Relaxed point defects in In7YO12 (R-3)

Each is one defect in a periodic cell, named by the atoms that it adds and removes. Nearby atoms may have rearranged, and its site needn't be the most stable one. Unless it was free, the lattice is the bulk crystal's, which may come from another functional.

O in place of one In atom (In41O73Y6, charge -2, atomic moments summing to 0.9 μB), loosely relaxed in r2SCAN:
120
Lattice="8.317 4.8018 0 8.317 -4.8018 0 2.7723 -1.6006 -19.4819" pbc="T T T"
Y 5.546 -3.069 -19.15
Y 11.096 -3.25 -18.982
Y 8.463 1.649 -18.984
O 11.609 1.853 -18.681
O 12.401 -4.714 -18.317
O 6.486 -1.318 -18.29
O 17.322 -1.28 -18.275
O 9.062 -3.307 -18.226
O 14.749 -3.281 -18.209
O 11.972 -1.286 -18.222
O 9.55 -0.081 -18.178
O 14.906 0.061 -18.237
O 12.267 1.608 -17.498
In 8.301 -1.594 -17.278
In 13.898 -1.562 -17.326
In 8.403 -4.842 -16.686
In 5.451 -0.033 -16.72
In 11.034 -0.039 -16.53
O 13.014 -3.026 -15.783
O 7.432 -0.208 -15.755
O 7.508 -3.069 -15.749
O 9.947 -1.647 -15.715
O 15.501 -1.584 -15.746
O 13.017 -0.216 -15.708
O 10.173 -4.893 -15.608
O 4.563 -1.589 -15.63
O 10.157 1.6 -15.619
In 8.235 1.569 -14.881
In 13.888 1.56 -14.886
In 11.094 -3.222 -14.845
In 11.061 3.159 -14.468
In 8.293 -1.631 -14.199
In 13.843 -1.619 -14.222
O 11.874 -4.661 -13.315
O 6.391 -1.822 -13.266
O 11.904 -1.785 -13.31
O 9.071 0.118 -13.266
O 14.675 0.145 -13.315
O 6.618 1.581 -13.325
O 12.197 1.601 -13.337
O 9.128 2.979 -13.314
O 9.415 -3.167 -13.246
In 5.499 -0.046 -12.522
In 11.061 0.019 -12.522
In 16.652 -0.033 -12.527
In 11.077 -3.214 -11.779
In 8.296 1.59 -11.795
In 13.842 1.576 -11.794
O 9.95 -4.806 -10.903
O 7.473 -3.409 -10.903
O 13.023 -3.397 -10.911
O 4.72 -1.442 -10.91
O 10.271 -1.429 -10.908
O 15.801 -1.437 -10.918
O 7.168 0 -10.913
O 12.721 -0.009 -10.92
O 10.245 1.4 -10.904
In 8.303 -1.612 -10.118
In 13.848 -1.61 -10.099
In 11.076 3.189 -10.115
In 5.535 -0.007 -9.39
In 11.076 -0.008 -9.388
In 16.62 -0.004 -9.389
O 9.126 -3.021 -8.529
O 6.661 -1.603 -8.526
O 12.207 -1.599 -8.524
O 3.585 -0.187 -8.525
O 9.125 -0.188 -8.525
O 14.671 -0.188 -8.519
O 6.35 1.779 -8.527
O 11.895 1.778 -8.531
O 9.432 3.201 -8.527
In 11.082 -3.204 -7.7
In 8.309 1.599 -7.703
In 13.851 1.599 -7.698
In 2.764 -1.595 -6.987
In 8.311 -1.601 -6.987
In 13.857 -1.596 -6.978
O 10.258 -4.612 -6.141
O 7.188 -3.204 -6.141
O 12.733 -3.2 -6.145
O 4.722 -1.777 -6.141
O 10.268 -1.771 -6.138
O 7.493 0.188 -6.149
O 13.031 0.187 -6.135
O 9.963 1.6 -6.14
O 7.498 3.032 -6.138
In 8.312 -4.791 -5.264
In 5.548 0.006 -5.292
In 11.083 0.004 -5.274
In 5.55 -3.191 -4.584
In 11.086 -3.182 -4.588
In 8.316 1.617 -4.592
O 3.899 0.015 -3.77
O 9.135 -3.341 -3.739
O 6.374 -1.415 -3.748
O 11.919 -1.417 -3.726
O 9.425 0.019 -3.73
O 14.981 0.017 -3.719
O 6.371 1.445 -3.746
O 11.909 1.453 -3.742
O 9.143 3.397 -3.75
In 2.769 -1.563 -2.857
In 8.315 -1.589 -2.804
In 13.882 -1.587 -2.796
In 5.521 0.013 -2.199
In 11.107 0.05 -2.185
In 8.345 -4.768 -2.14
O 1.993 -0.087 -1.397
O 7.561 -3.014 -1.275
O 4.382 -1.521 -1.324
O 9.925 -1.437 -1.277
O 7.41 -0.248 -1.308
O 13.002 -0.217 -1.299
O 4.877 1.785 -1.277
O 10.299 1.816 -1.321
O 7.232 3.25 -1.316
Y 8.299 1.501 -0.482
Y 11.152 -3.057 -0.422
Y 13.842 1.611 -0.39

O in place of one In atom (In41O73Y6, charge -4, atomic moments summing to 0.9 μB), loosely relaxed in r2SCAN:
120
Lattice="8.317 4.8018 0 8.317 -4.8018 0 2.7723 -1.6006 -19.4819" pbc="T T T"
Y 13.911 1.569 -19.452
Y 11.112 -3.171 -19.14
Y 8.286 1.626 -19.097
O 14.619 -3.31 -18.174
O 17.517 -1.441 -18.161
O 9.38 -0.087 -18.204
O 15.034 -0.03 -18.182
O 11.873 1.413 -18.211
O 12.194 -4.765 -18.141
O 6.209 -1.367 -18.079
O 11.892 -1.401 -18.146
O 9.342 -3.491 -17.941
In 8.208 -1.734 -17.554
In 2.833 -1.615 -17.364
In 13.833 -1.531 -17.361
In 5.525 0.033 -16.651
In 11.031 -0.004 -16.712
In 16.645 -0.048 -16.648
O 7.474 -3.047 -15.786
O 7.471 -0.164 -15.765
O 10.254 1.751 -15.752
O 10.249 -5.036 -15.691
O 13.019 -3.012 -15.744
O 4.396 -1.575 -15.714
O 9.95 -1.583 -15.749
O 15.496 -1.602 -15.737
O 12.994 -0.181 -15.748
In 11.047 -3.207 -14.975
In 13.841 1.601 -14.978
In 8.301 1.586 -14.933
In 8.295 -1.598 -14.313
In 13.831 -1.602 -14.238
In 11.071 3.189 -14.223
O 11.886 -4.622 -13.352
O 9.408 -3.195 -13.371
O 6.355 -1.788 -13.371
O 11.891 -1.786 -13.351
O 14.659 0.175 -13.37
O 12.193 1.593 -13.357
O 9.101 0.167 -13.349
O 6.64 1.607 -13.35
O 9.12 3.005 -13.341
In 5.524 -0.011 -12.532
In 11.059 -0.008 -12.531
In 16.615 0 -12.534
In 11.064 -3.205 -11.834
In 8.292 1.595 -11.812
In 13.841 1.6 -11.834
O 9.944 -4.805 -10.97
O 7.476 -3.383 -10.976
O 13.017 -3.389 -10.971
O 4.697 -1.427 -10.973
O 10.244 -1.424 -10.974
O 15.789 -1.419 -10.981
O 7.167 -0.008 -10.969
O 12.713 0.001 -10.98
O 10.247 1.42 -10.96
In 8.295 -1.605 -10.106
In 13.835 -1.602 -10.126
In 11.067 3.202 -10.079
In 5.52 -0.001 -9.398
In 11.07 0.007 -9.399
In 16.609 0 -9.402
O 9.119 -3.017 -8.584
O 6.647 -1.608 -8.582
O 12.181 -1.617 -8.609
O 3.57 -0.184 -8.567
O 9.11 -0.177 -8.582
O 14.648 -0.161 -8.608
O 6.361 1.786 -8.616
O 11.89 1.788 -8.569
O 9.422 3.207 -8.575
In 11.067 -3.209 -7.686
In 8.3 1.608 -7.69
In 13.839 1.608 -7.665
In 8.29 -1.593 -6.969
In 13.841 -1.598 -7.013
In 11.076 3.206 -6.902
O 10.217 -4.603 -6.189
O 7.166 -3.194 -6.172
O 12.731 -3.204 -6.231
O 10.251 -1.792 -6.187
O 4.738 -1.744 -6.175
O 7.476 0.199 -6.19
O 13.017 0.171 -6.237
O 9.945 1.567 -6.212
O 7.474 3.043 -6.237
In 11.089 -0.054 -5.293
In 16.555 0.011 -5.263
In 5.565 0.063 -5.229
In 11.087 -3.268 -4.537
In 5.441 -3.133 -4.485
In 8.373 1.651 -4.542
O 11.849 1.285 -3.877
O 9.117 -3.328 -3.768
O 6.421 -1.406 -3.772
O 9.411 -0.028 -3.788
O 4.017 0.1 -3.786
O 8.996 3.465 -3.82
O 11.912 -1.482 -3.745
O 14.896 0.054 -3.725
O 6.433 1.476 -3.727
In 8.332 -1.58 -2.816
In 13.852 -1.609 -2.824
In 8.4 -4.84 -2.233
In 5.383 -0.147 -2.163
In 11.123 0.14 -2.232
O 4.277 -2.146 -1.833
O 7.591 -3.057 -1.282
O 9.995 -1.514 -1.304
O 7.446 -0.212 -1.346
O 4.79 1.765 -1.273
O 7.16 3.322 -1.261
O 12.989 -0.221 -1.245
O 1.824 -0.084 -1.123
O 10.186 1.543 -1.073
Y 5.593 -3.162 -0.387
Y 11.097 -3.161 -0.4
Y 8.22 1.606 -0.436
O 4.986 -0.97 -0.217

Y in place of one O atom (In42O71Y7, charge +1), loosely relaxed in r2SCAN:
120
Lattice="8.317 4.8018 0 8.317 -4.8018 0 2.7723 -1.6006 -19.4819" pbc="T T T"
Y 5.552 -3.196 -19.069
Y 11.102 -3.188 -19.054
Y 8.325 1.613 -19.018
O 12.253 -4.864 -18.263
O 14.606 -3.362 -18.262
O 11.968 -1.361 -18.254
O 9.087 -3.367 -18.249
O 6.426 -1.37 -18.246
O 17.524 -1.35 -18.25
O 9.483 -0.07 -18.249
O 15.016 -0.055 -18.219
O 11.866 1.435 -18.218
In 2.782 -1.59 -17.377
In 8.338 -1.602 -17.38
In 13.863 -1.613 -17.372
In 5.568 0.013 -16.712
In 11.072 -0.007 -16.701
In 16.65 -0.031 -16.693
O 7.532 -3.028 -15.87
O 4.413 -1.584 -15.868
O 10.266 -4.983 -15.791
O 13.033 -3.053 -15.806
O 15.531 -1.652 -15.834
O 9.994 -1.623 -15.799
O 7.524 -0.168 -15.839
O 13.028 -0.233 -15.847
O 10.239 1.771 -15.837
In 13.864 1.582 -15.27
In 11.097 -3.226 -14.928
In 8.321 1.577 -14.916
In 8.338 -1.616 -14.304
In 13.87 -1.641 -14.289
In 11.085 3.174 -14.297
O 6.326 -1.689 -13.594
O 14.816 0.156 -13.604
O 12.169 1.477 -13.594
O 11.894 -4.69 -13.353
O 11.943 -1.834 -13.354
O 9.41 -3.205 -13.337
O 9.11 0.131 -13.343
O 6.667 1.607 -13.328
O 9.182 2.954 -13.335
In 11.075 -0.048 -12.553
In 16.658 -0.075 -12.542
In 5.543 -0.015 -12.51
In 5.573 -3.21 -12.398
In 11.091 -3.25 -11.842
In 8.314 1.562 -11.794
O 12.879 -0.061 -11.123
O 4.726 -1.701 -10.982
O 9.893 -4.774 -10.921
O 12.982 -3.605 -10.885
O 7.287 -3.338 -10.923
O 10.333 -1.445 -10.939
O 15.803 -1.427 -10.926
O 7.153 -0.071 -10.909
O 10.291 1.356 -10.923
In 13.835 -1.832 -10.182
In 8.383 -1.644 -10.217
In 11.023 3.215 -10.128
Y 13.679 1.315 -9.696
In 10.88 -0.043 -9.301
In 16.671 -0.037 -9.331
In 5.598 -0.116 -9.224
O 12.24 -1.522 -8.591
O 9.07 -2.948 -8.527
O 3.54 -0.217 -8.536
O 8.927 -0.206 -8.534
O 11.875 1.707 -8.508
O 6.306 1.8 -8.508
O 9.44 3.153 -8.529
O 14.756 -0.055 -8.423
In 11.14 -3.178 -7.706
In 8.234 1.642 -7.634
In 5.724 -2.681 -7.158
In 13.849 -1.45 -6.951
In 2.699 -1.558 -6.941
In 8.493 -1.522 -6.835
O 10.435 -1.67 -6.161
O 10.241 -4.529 -6.148
O 12.761 -3.124 -6.13
O 7.456 0.194 -6.11
O 9.948 1.594 -6.135
O 7.495 3.086 -6.096
O 13.155 0.373 -6.027
O 7.335 -2.985 -5.824
O 4.532 -1.637 -5.801
In 8.339 -4.767 -5.194
In 11.179 0.106 -5.213
In 5.532 0.13 -5.147
In 11.111 -3.121 -4.564
In 8.342 1.634 -4.543
In 5.561 -3.155 -4.279
O 9.198 -3.339 -3.662
O 11.957 -1.361 -3.697
O 9.455 0.016 -3.726
O 6.417 1.482 -3.651
O 9.17 3.406 -3.701
O 6.374 -1.341 -3.629
O 15.014 0.015 -3.641
O 3.885 0.13 -3.604
O 11.904 1.472 -3.614
In 8.344 -1.569 -2.797
In 13.874 -1.577 -2.757
In 2.785 -1.529 -2.79
In 8.334 -4.775 -2.119
In 5.567 0.037 -2.087
In 11.088 0.025 -2.126
O 7.56 -3.006 -1.278
O 4.408 -1.518 -1.258
O 9.951 -1.517 -1.267
O 10.341 1.793 -1.26
O 1.899 -0.223 -1.236
O 7.478 -0.207 -1.248
O 12.992 -0.211 -1.239
O 4.826 1.795 -1.219
O 7.178 3.307 -1.227
Y 11.102 -3.187 -0.457
Y 5.558 -3.188 -0.422
Y 8.331 1.624 -0.439

Y in place of one O atom (In42O71Y7, charge +3), loosely relaxed in r2SCAN:
120
Lattice="8.317 4.8018 0 8.317 -4.8018 0 2.7723 -1.6006 -19.4819" pbc="T T T"
Y 8.283 1.622 -19.074
Y 13.83 1.585 -19.09
Y 11.089 -3.201 -18.75
O 6.381 -1.378 -18.286
O 14.995 -0.078 -18.268
O 12.234 -4.917 -18.16
O 9.023 -3.388 -18.202
O 14.599 -3.374 -18.224
O 17.492 -1.387 -18.197
O 11.972 -1.323 -18.203
O 9.451 -0.028 -18.228
O 11.826 1.446 -18.237
In 8.283 -1.583 -17.461
In 13.874 -1.602 -17.318
In 11.065 3.164 -17.275
In 5.535 -0.021 -16.668
In 11.086 -0.004 -16.669
In 16.608 -0.021 -16.672
O 7.414 -3.032 -15.872
O 9.993 -1.694 -15.886
O 7.515 -0.158 -15.859
O 13.017 -3.052 -15.81
O 15.507 -1.612 -15.783
O 13.02 -0.202 -15.777
O 10.231 -4.972 -15.736
O 4.44 -1.614 -15.733
O 10.255 1.724 -15.728
In 11.108 -3.224 -14.875
In 8.288 1.59 -14.906
In 13.842 1.552 -14.913
In 8.309 -1.637 -14.499
In 13.858 -1.635 -14.239
In 11.084 3.176 -14.197
O 11.889 -4.643 -13.357
O 11.924 -1.846 -13.367
O 14.665 0.155 -13.39
O 6.673 1.572 -13.372
O 12.237 1.581 -13.381
O 9.125 2.953 -13.377
O 9.319 -3.089 -13.236
O 6.543 -1.783 -13.233
O 9.069 -0.031 -13.248
In 16.608 -0.07 -12.564
In 11.128 -0.04 -12.57
In 5.53 -0.012 -12.512
In 13.806 1.533 -11.795
In 8.319 1.611 -11.769
In 11.148 -3.28 -11.749
In 8.341 -1.645 -11.578
O 9.945 -4.882 -11.05
O 10.307 1.413 -11.056
O 7.448 -3.42 -10.969
O 4.706 -1.465 -10.994
O 10.327 -1.462 -11.013
O 15.781 -1.441 -10.963
O 12.731 -0.072 -10.967
O 7.192 -0.027 -10.955
O 13.065 -3.471 -10.892
In 13.847 -1.662 -10.082
In 11.072 3.177 -10.108
In 11.058 -0.011 -9.479
In 16.625 -0.01 -9.473
In 5.603 -0.169 -9.359
O 9.347 -3.169 -8.726
O 9.136 0.084 -8.69
O 12.179 -1.577 -8.533
O 3.617 -0.242 -8.52
O 14.688 -0.145 -8.547
O 6.321 1.739 -8.505
O 11.807 1.759 -8.537
O 9.433 3.261 -8.526
In 5.489 -3.068 -7.851
Y 8.279 -1.618 -7.889
In 11.161 -3.256 -7.728
In 8.293 1.696 -7.703
In 13.84 -1.53 -7.036
In 11.054 3.213 -6.98
O 7.322 -3.063 -6.183
O 10.094 -1.666 -6.199
O 7.461 0.038 -6.191
O 13.063 0.27 -6.194
O 10.264 -4.571 -6.093
O 12.692 -3.106 -6.119
O 4.696 -1.75 -6.081
O 9.898 1.632 -6.075
O 7.448 3.018 -6.117
In 11.126 0.05 -5.365
In 16.605 -0.004 -5.332
In 5.478 0.071 -5.329
In 8.301 -1.55 -5.024
In 11.105 -3.191 -4.574
In 13.795 1.609 -4.61
In 8.292 1.689 -4.555
O 11.863 -1.374 -3.762
O 11.843 1.431 -3.757
O 9.097 -3.156 -3.729
O 6.511 -1.474 -3.726
O 9.249 -0.077 -3.714
O 3.901 0.005 -3.737
O 14.977 0.051 -3.749
O 6.347 1.421 -3.734
O 9.126 3.466 -3.748
In 2.754 -1.582 -2.838
In 13.835 -1.574 -2.839
In 8.279 -1.579 -2.329
In 5.482 0.048 -2.169
In 11.104 0.032 -2.181
In 16.6 -0.026 -2.168
O 4.392 -1.558 -1.332
O 1.895 -0.198 -1.33
O 13.011 -0.186 -1.317
O 4.711 1.808 -1.313
O 10.273 1.781 -1.344
O 7.143 3.226 -1.318
O 7.654 -3.125 -1.069
O 9.948 -1.386 -1.086
O 7.274 -0.253 -1.061
Y 5.55 -3.182 -0.411
Y 11.037 -3.186 -0.41
Y 8.296 1.59 -0.407

Y in place of one O atom (In42O71Y7, charge +5), loosely relaxed in r2SCAN:
120
Lattice="8.317 4.8018 0 8.317 -4.8018 0 2.7723 -1.6006 -19.4819" pbc="T T T"
Y 8.322 1.619 -19.072
Y 13.851 1.584 -19.082
Y 11.118 -3.199 -18.874
O 6.404 -1.381 -18.272
O 12.248 -4.891 -18.162
O 9.071 -3.376 -18.201
O 14.629 -3.356 -18.23
O 17.517 -1.382 -18.184
O 11.993 -1.35 -18.185
O 15.018 -0.067 -18.244
O 9.482 -0.042 -18.229
O 11.851 1.447 -18.226
In 8.311 -1.584 -17.455
In 13.903 -1.594 -17.294
In 11.092 3.178 -17.282
In 8.316 -4.799 -16.675
In 5.565 -0.011 -16.691
In 11.108 0.005 -16.673
O 10 -1.668 -15.851
O 7.43 -3.019 -15.829
O 13.11 -3.042 -15.764
O 7.531 -0.136 -15.84
O 10.24 -4.949 -15.704
O 4.47 -1.585 -15.709
O 15.529 -1.548 -15.711
O 13.036 -0.183 -15.736
O 10.279 1.736 -15.718
In 11.178 -3.193 -14.963
In 8.299 1.616 -14.909
In 13.852 1.571 -14.885
In 8.323 -1.607 -14.495
In 2.792 -1.605 -14.223
In 13.857 -1.572 -14.196
O 11.849 -4.587 -13.361
O 11.873 -1.782 -13.401
O 9.174 2.92 -13.351
O 14.678 0.236 -13.267
O 6.692 1.636 -13.324
O 12.264 1.652 -13.318
O 9.032 0.002 -13.2
O 9.185 -3.039 -13.101
O 6.557 -1.722 -13.138
In 16.657 -0.121 -12.648
In 11.11 0.031 -12.559
In 5.501 0.06 -12.584
In 11.074 -3.205 -11.807
In 5.496 -3.153 -11.702
In 8.282 1.654 -11.722
In 8.292 -1.57 -11.609
O 9.898 -4.816 -11.032
O 13.041 -3.256 -11.043
O 10.286 -1.414 -11.006
O 4.664 -1.311 -10.951
O 15.776 -1.305 -10.979
O 10.258 1.437 -10.994
O 12.704 0.039 -10.942
O 7.154 0.038 -10.814
O 7.222 -2.931 -10.354
In 13.841 -1.508 -10.092
In 11.038 3.199 -10.099
In 11.036 -0.037 -9.458
In 5.362 0.213 -9.541
In 16.646 -0.011 -9.432
O 9.338 -3.184 -8.639
O 9.181 -0.079 -8.591
O 6.367 1.785 -8.584
O 12.22 -1.586 -8.523
O 3.611 -0.202 -8.51
O 14.699 -0.209 -8.486
O 11.871 1.753 -8.544
O 9.431 3.19 -8.538
Y 7.923 -1.717 -8.405
In 8.326 1.568 -7.679
In 11.101 -3.197 -7.629
In 13.64 1.346 -7.568
In 13.865 -1.705 -6.985
In 11.035 3.184 -6.973
O 7.286 -0.19 -6.565
O 7.268 -3.149 -6.446
O 10.264 -4.641 -6.093
O 12.712 -3.232 -6.117
O 4.695 -1.903 -6.138
O 10.254 -1.783 -6.104
O 9.906 1.566 -6.076
O 7.487 2.924 -6.124
O 13.069 0.051 -6.014
In 16.594 -0.028 -5.383
In 8.299 -1.605 -5.339
In 5.498 -0.045 -5.35
In 11.084 -0.021 -5.261
In 11.109 -3.24 -4.538
In 13.775 1.55 -4.494
In 8.337 1.714 -4.485
O 9.033 -3.186 -3.873
O 6.547 -1.511 -3.898
O 9.201 -0.145 -3.894
O 3.935 -0.058 -3.759
O 15.004 -0.006 -3.786
O 6.372 1.371 -3.787
O 9.166 3.477 -3.754
O 11.865 -1.437 -3.666
O 11.826 1.394 -3.72
In 2.769 -1.595 -2.812
In 13.862 -1.621 -2.84
In 8.306 -1.599 -2.498
In 5.511 0.035 -2.181
In 16.616 -0.03 -2.188
In 11.161 0.002 -2.106
O 4.426 -1.572 -1.343
O 1.915 -0.193 -1.337
O 13.078 -0.195 -1.31
O 4.757 1.783 -1.303
O 10.293 1.755 -1.338
O 7.179 3.203 -1.345
O 7.643 -3.104 -1.17
O 9.95 -1.44 -1.17
O 7.344 -0.257 -1.174
Y 5.581 -3.182 -0.397
Y 11.079 -3.193 -0.417
Y 8.313 1.58 -0.406

Y in place of one O atom (In42O71Y7, charge +2, atomic moments summing to 0.8 μB), loosely relaxed in r2SCAN:
120
Lattice="8.317 4.8018 0 8.317 -4.8018 0 2.7723 -1.6006 -19.4819" pbc="T T T"
Y 5.552 -3.196 -19.073
Y 11.102 -3.187 -19.055
Y 8.326 1.613 -19.02
O 12.252 -4.86 -18.251
O 14.61 -3.361 -18.251
O 9.09 -3.367 -18.237
O 6.423 -1.373 -18.234
O 11.966 -1.363 -18.243
O 17.523 -1.352 -18.239
O 9.482 -0.067 -18.239
O 15.015 -0.049 -18.207
O 11.872 1.435 -18.207
In 2.784 -1.59 -17.375
In 8.338 -1.602 -17.379
In 13.864 -1.612 -17.371
In 5.57 0.015 -16.711
In 11.072 -0.006 -16.7
In 16.653 -0.03 -16.692
O 7.536 -3.028 -15.855
O 4.414 -1.578 -15.853
O 10.264 -4.982 -15.775
O 13.038 -3.053 -15.79
O 9.995 -1.618 -15.784
O 15.532 -1.646 -15.819
O 7.523 -0.168 -15.826
O 13.028 -0.234 -15.834
O 10.244 1.771 -15.823
In 13.865 1.583 -15.284
In 11.098 -3.224 -14.931
In 8.324 1.58 -14.92
In 8.339 -1.613 -14.305
In 13.871 -1.638 -14.29
In 11.086 3.176 -14.297
O 6.33 -1.681 -13.584
O 14.818 0.155 -13.593
O 12.165 1.479 -13.583
O 11.891 -4.689 -13.342
O 9.409 -3.199 -13.326
O 11.944 -1.833 -13.346
O 9.109 0.133 -13.332
O 6.669 1.614 -13.319
O 9.185 2.956 -13.325
In 11.074 -0.049 -12.555
In 16.663 -0.072 -12.548
In 5.543 -0.005 -12.52
In 5.573 -3.207 -12.407
In 11.09 -3.246 -11.845
In 8.317 1.564 -11.8
O 12.882 -0.058 -11.122
O 4.728 -1.691 -10.984
O 9.898 -4.774 -10.923
O 12.988 -3.584 -10.893
O 7.295 -3.333 -10.932
O 10.33 -1.443 -10.936
O 15.805 -1.426 -10.929
O 7.155 -0.067 -10.911
O 10.292 1.356 -10.919
In 13.841 -1.815 -10.175
In 8.382 -1.639 -10.212
In 11.023 3.214 -10.128
Y 13.691 1.33 -9.718
In 10.889 -0.042 -9.299
In 16.674 -0.039 -9.335
In 5.591 -0.1 -9.246
O 12.239 -1.529 -8.599
O 9.065 -2.952 -8.538
O 3.544 -0.218 -8.547
O 8.934 -0.21 -8.541
O 11.896 1.71 -8.513
O 6.312 1.798 -8.523
O 9.442 3.151 -8.539
O 14.743 -0.067 -8.448
In 11.135 -3.18 -7.703
In 8.238 1.638 -7.633
In 5.694 -2.731 -7.137
In 2.693 -1.555 -6.936
In 13.85 -1.463 -6.947
In 8.487 -1.524 -6.83
O 10.236 -4.527 -6.161
O 10.432 -1.672 -6.175
O 12.758 -3.13 -6.144
O 7.449 0.194 -6.127
O 9.948 1.59 -6.147
O 7.497 3.086 -6.112
O 13.15 0.353 -6.026
O 7.328 -2.996 -5.845
O 4.529 -1.639 -5.816
In 8.337 -4.77 -5.191
In 11.17 0.101 -5.207
In 5.529 0.124 -5.148
In 11.109 -3.123 -4.56
In 8.34 1.632 -4.54
In 5.56 -3.158 -4.258
O 9.192 -3.338 -3.673
O 11.956 -1.362 -3.704
O 9.452 0.012 -3.736
O 6.411 1.482 -3.663
O 9.17 3.405 -3.71
O 6.376 -1.341 -3.638
O 15.014 0.009 -3.648
O 3.885 0.125 -3.616
O 11.898 1.47 -3.622
In 8.344 -1.569 -2.793
In 13.872 -1.581 -2.754
In 2.783 -1.529 -2.789
In 8.333 -4.776 -2.117
In 5.567 0.036 -2.087
In 11.088 0.025 -2.123
O 7.556 -3.007 -1.28
O 4.411 -1.522 -1.263
O 9.953 -1.519 -1.268
O 7.478 -0.205 -1.25
O 10.338 1.793 -1.262
O 1.9 -0.219 -1.24
O 12.994 -0.207 -1.242
O 4.823 1.793 -1.221
O 7.179 3.304 -1.229
Y 11.102 -3.186 -0.451
Y 5.559 -3.187 -0.415
Y 8.331 1.624 -0.434

Y in place of one O atom (In42O71Y7, charge +4, atomic moments summing to 0.7 μB), loosely relaxed in r2SCAN:
120
Lattice="8.317 4.8018 0 8.317 -4.8018 0 2.7723 -1.6006 -19.4819" pbc="T T T"
Y 8.318 1.622 -19.072
Y 13.852 1.586 -19.087
Y 11.119 -3.197 -18.864
O 6.404 -1.379 -18.276
O 12.25 -4.894 -18.165
O 9.069 -3.377 -18.205
O 14.627 -3.358 -18.229
O 17.518 -1.381 -18.188
O 11.995 -1.343 -18.192
O 15.018 -0.068 -18.247
O 9.482 -0.038 -18.23
O 11.852 1.448 -18.228
In 8.311 -1.584 -17.459
In 13.901 -1.594 -17.296
In 11.093 3.177 -17.28
In 5.561 -0.012 -16.686
In 11.112 0.003 -16.672
In 16.635 -0.002 -16.677
O 10.007 -1.676 -15.859
O 7.533 -0.143 -15.851
O 7.433 -3.024 -15.841
O 13.092 -3.041 -15.777
O 10.244 -4.955 -15.711
O 4.47 -1.594 -15.717
O 15.532 -1.563 -15.725
O 13.042 -0.185 -15.74
O 10.28 1.733 -15.726
In 11.168 -3.202 -14.935
In 8.304 1.604 -14.906
In 13.861 1.57 -14.877
In 8.326 -1.616 -14.502
In 2.798 -1.615 -14.214
In 13.865 -1.587 -14.199
O 11.862 -4.601 -13.362
O 11.895 -1.803 -13.387
O 9.17 2.916 -13.363
O 14.687 0.219 -13.283
O 6.686 1.614 -13.339
O 12.266 1.628 -13.333
O 6.559 -1.744 -13.167
O 9.052 -0.007 -13.228
O 9.222 -3.06 -13.14
In 16.659 -0.124 -12.635
In 11.122 0.013 -12.555
In 5.509 0.037 -12.541
In 11.1 -3.234 -11.778
In 8.282 1.639 -11.729
In 13.818 1.62 -11.696
In 8.312 -1.592 -11.623
O 9.891 -4.833 -11.045
O 13.043 -3.343 -10.971
O 4.64 -1.356 -10.984
O 10.3 -1.432 -11.014
O 15.766 -1.331 -10.991
O 10.259 1.419 -11.013
O 7.166 0.014 -10.859
O 12.711 0.004 -10.944
O 7.272 -2.99 -10.427
In 13.834 -1.565 -10.079
In 11.023 3.185 -10.096
In 11.027 -0.043 -9.453
In 5.409 0.069 -9.452
In 16.625 -0.014 -9.441
O 9.327 -3.194 -8.644
O 9.157 -0.062 -8.606
O 6.345 1.776 -8.565
O 12.2 -1.586 -8.523
O 3.549 -0.208 -8.516
O 14.679 -0.191 -8.503
O 11.8 1.75 -8.537
O 9.397 3.194 -8.54
Y 7.925 -1.715 -8.376
In 13.664 1.479 -7.656
In 8.302 1.58 -7.68
In 11.097 -3.199 -7.641
In 13.853 -1.646 -7
In 11.013 3.199 -6.977
O 7.33 -0.138 -6.484
O 7.283 -3.125 -6.386
O 10.259 -4.622 -6.075
O 12.715 -3.198 -6.117
O 4.661 -1.857 -6.1
O 10.26 -1.762 -6.1
O 13.066 0.134 -6.081
O 9.893 1.582 -6.068
O 7.471 2.948 -6.113
In 5.495 -0.018 -5.354
In 16.589 -0.016 -5.376
In 8.319 -1.589 -5.304
In 11.103 0.007 -5.288
In 11.116 -3.219 -4.544
In 13.783 1.574 -4.538
In 8.329 1.711 -4.502
O 6.545 -1.493 -3.866
O 9.225 -0.125 -3.856
O 9.051 -3.175 -3.837
O 14.994 0.017 -3.775
O 6.372 1.387 -3.769
O 11.882 -1.416 -3.68
O 3.93 -0.032 -3.743
O 11.837 1.405 -3.72
O 9.157 3.475 -3.744
In 2.77 -1.587 -2.821
In 13.864 -1.606 -2.837
In 8.304 -1.59 -2.482
In 5.514 0.038 -2.187
In 16.618 -0.018 -2.192
In 11.151 0.01 -2.131
O 4.424 -1.564 -1.336
O 1.913 -0.191 -1.331
O 13.06 -0.194 -1.3
O 4.76 1.786 -1.297
O 10.295 1.762 -1.336
O 7.178 3.221 -1.333
O 7.646 -3.099 -1.154
O 9.953 -1.432 -1.161
O 7.341 -0.251 -1.156
Y 5.578 -3.181 -0.404
Y 11.079 -3.19 -0.419
Y 8.314 1.589 -0.409
